Relaxed structures: P-3m1 Hf2N2S(01-11) on Fm-3m MgS(100)

2 cells of Hf2N2S(01-11) on 4 of MgS(100), with [2-1-10] along [011]; the film is strained by +3.1% and +2.6% in the plane and −2.4% along its normal. The learned potential PET-MAD placed the film on the substrate, for up to three pairs of terminations. DFT then relaxed up to 6 Å on each side of the interface, with the rest of the substrate held and the rest of the film rigid, and the same atoms of each slab alone.

The interface (32 Hf, 28 Mg, 32 N and 44 S atoms), relaxed in r2SCAN+rVV10:
136
Lattice="3.6629 0 0 0 14.6518 0 0 0 51.2" pbc="T T F"
S 1.83 1.828 6.579
S 1.83 5.491 6.579
S 1.83 9.153 6.579
S 1.83 12.816 6.579
Mg 3.66 -0.001 6.763
Mg 3.66 3.662 6.763
Mg 3.66 7.325 6.763
Mg 3.66 10.988 6.763
Mg 1.831 1.831 9.191
Mg 1.831 5.494 9.191
Mg 1.831 9.156 9.191
Mg 1.831 12.819 9.191
S 3.662 3.66 9.27
S 3.662 7.323 9.27
S 3.662 10.986 9.27
S 3.662 14.649 9.27
Mg 0 0 11.834
S 1.831 1.831 11.834
Mg 0 3.663 11.834
S 1.831 5.494 11.834
Mg 0 7.326 11.834
S 1.831 9.157 11.834
Mg 0 10.989 11.834
S 1.831 12.82 11.834
S 0 0 14.425
Mg 1.831 1.831 14.425
S 0 3.663 14.425
Mg 1.831 5.494 14.425
S 0 7.326 14.425
Mg 1.831 9.157 14.425
S 0 10.989 14.425
Mg 1.831 12.82 14.425
Mg 0 0 17.015
S 1.831 1.831 17.015
Mg 0 3.663 17.015
S 1.831 5.494 17.015
Mg 0 7.326 17.015
S 1.831 9.157 17.015
Mg 0 10.989 17.015
S 1.831 12.82 17.015
Mg 1.724 1.816 19.579
S 3.617 3.688 19.619
Mg 1.888 5.517 19.635
S 0.122 7.309 19.615
Mg 1.939 9.142 19.579
S 0.046 11.014 19.619
Mg 1.775 12.843 19.635
S 3.541 14.635 19.615
S 1.451 1.795 22.115
S 2.212 9.121 22.115
Mg 3.287 3.498 22.163
Mg 0.377 10.824 22.163
Mg 3.36 0.029 22.286
Mg 0.304 7.355 22.287
S 2.07 5.608 22.398
S 1.593 12.934 22.398
N 3.045 3.33 24.22
N 0.619 10.656 24.22
S 3.041 0.229 24.841
Hf 1.178 2.492 24.828
S 0.623 7.555 24.841
Hf 2.486 9.818 24.829
Hf 2.911 5.221 25.038
Hf 0.753 12.547 25.038
N 1.131 4.475 25.782
N 2.533 11.801 25.782
N 1.061 1.939 26.85
N 2.604 9.265 26.85
Hf 2.875 1.093 27.512
Hf 0.789 8.419 27.512
S 2.792 6.167 27.636
S 0.872 13.492 27.636
Hf 1.047 3.919 27.795
Hf 2.618 11.245 27.795
N 2.87 3.068 28.458
N 0.795 10.394 28.458
N 2.746 0.57 29.551
N 0.915 7.896 29.551
Hf 2.746 7.03 30.234
Hf 0.915 14.356 30.234
S 0.917 4.783 30.36
S 2.748 12.109 30.36
Hf 2.75 2.54 30.484
Hf 0.918 9.866 30.484
N 0.917 1.673 31.167
N 2.749 8.999 31.167
N 2.746 6.507 32.269
N 0.915 13.833 32.269
Hf 0.915 5.641 32.952
Hf 2.746 12.967 32.952
S 2.748 3.394 33.077
S 0.917 10.72 33.077
Hf 0.918 1.151 33.202
Hf 2.75 8.477 33.202
N 2.749 0.285 33.885
N 0.917 7.611 33.885
N 0.915 5.118 34.986
N 2.746 12.444 34.986
Hf 2.746 4.252 35.67
Hf 0.915 11.578 35.67
S 0.917 2.006 35.795
S 2.748 9.332 35.795
Hf 0.918 7.088 35.919
Hf 2.75 14.414 35.919
N 2.749 6.222 36.602
N 0.917 13.548 36.602
N 2.746 3.729 37.704
N 0.915 11.055 37.704
Hf 0.915 2.863 38.388
Hf 2.746 10.189 38.388
S 2.748 0.617 38.513
S 0.917 7.943 38.513
Hf 2.75 5.7 38.637
Hf 0.918 13.026 38.637
N 0.917 4.833 39.32
N 2.749 12.159 39.32
N 0.913 2.357 40.421
N 2.745 9.683 40.421
Hf 2.745 1.519 41.033
Hf 0.913 8.845 41.033
S 2.75 6.51 41.191
S 0.918 13.836 41.191
Hf 0.916 4.336 41.411
Hf 2.747 11.662 41.411
N 2.747 3.446 42.091
N 0.915 10.772 42.091
N 2.746 0.851 42.98
N 0.914 8.177 42.98
Hf 0.914 0.009 43.682
Hf 2.746 7.335 43.682
Hf 2.745 2.656 44.052
S 0.919 5.32 44.092
Hf 0.914 9.982 44.052
S 2.75 12.646 44.092
N 0.914 1.847 44.681
N 2.746 9.173 44.681

The strained slab of P-3m1 Hf2N2S(01-11) alone (32 Hf, 32 N and 16 S atoms), relaxed in r2SCAN+rVV10:
80
Lattice="3.6629 0 0 0 14.6518 0 0 0 33.6" pbc="T T F"
N 2.748 3.543 6.556
N 0.916 10.869 6.556
S 2.752 0.066 7.121
S 0.92 7.391 7.121
Hf 0.917 2.745 7.179
Hf 2.748 10.071 7.179
Hf 2.748 5.385 7.545
Hf 0.916 12.711 7.545
N 0.917 4.539 8.241
N 2.749 11.865 8.241
N 0.918 1.948 9.142
N 2.75 9.273 9.142
Hf 2.75 1.073 9.828
Hf 0.918 8.399 9.828
S 2.749 6.205 10.048
S 0.917 13.531 10.048
Hf 0.918 3.886 10.195
Hf 2.75 11.212 10.195
N 2.75 3.045 10.815
N 0.919 10.371 10.815
N 2.748 0.568 11.914
N 0.917 7.894 11.914
Hf 2.748 7.028 12.597
Hf 0.917 14.354 12.597
S 0.919 4.781 12.722
S 2.751 12.107 12.722
Hf 2.752 2.538 12.847
Hf 0.92 9.864 12.847
N 0.92 1.672 13.53
N 2.751 8.998 13.53
N 2.748 6.505 14.632
N 0.917 13.831 14.632
Hf 0.917 5.639 15.315
Hf 2.748 12.965 15.315
S 2.751 3.393 15.44
S 0.919 10.719 15.44
Hf 0.92 1.149 15.565
Hf 2.752 8.475 15.565
N 2.751 0.283 16.247
N 0.92 7.609 16.247
N 0.917 5.116 17.349
N 2.748 12.442 17.349
Hf 2.748 4.25 18.033
Hf 0.917 11.576 18.033
S 0.919 2.004 18.158
S 2.751 9.33 18.158
Hf 0.92 7.087 18.282
Hf 2.752 14.412 18.282
N 2.751 6.22 18.965
N 0.92 13.546 18.965
N 2.748 3.727 20.067
N 0.917 11.053 20.067
Hf 0.917 2.861 20.751
Hf 2.748 10.187 20.751
S 2.751 0.615 20.876
S 0.919 7.941 20.876
Hf 2.752 5.698 21
Hf 0.92 13.024 21
N 0.92 4.831 21.683
N 2.751 12.157 21.683
N 0.916 2.356 22.784
N 2.747 9.681 22.784
Hf 2.747 1.517 23.396
Hf 0.916 8.843 23.396
S 2.752 6.508 23.554
S 0.921 13.834 23.554
Hf 0.918 4.334 23.774
Hf 2.749 11.66 23.774
N 2.749 3.444 24.454
N 0.917 10.77 24.454
N 2.748 0.849 25.343
N 0.917 8.175 25.343
Hf 0.916 0.007 26.046
Hf 2.748 7.333 26.046
Hf 2.747 2.654 26.415
Hf 0.916 9.98 26.415
S 0.921 5.318 26.455
S 2.752 12.644 26.455
N 0.917 1.845 27.044
N 2.748 9.171 27.044
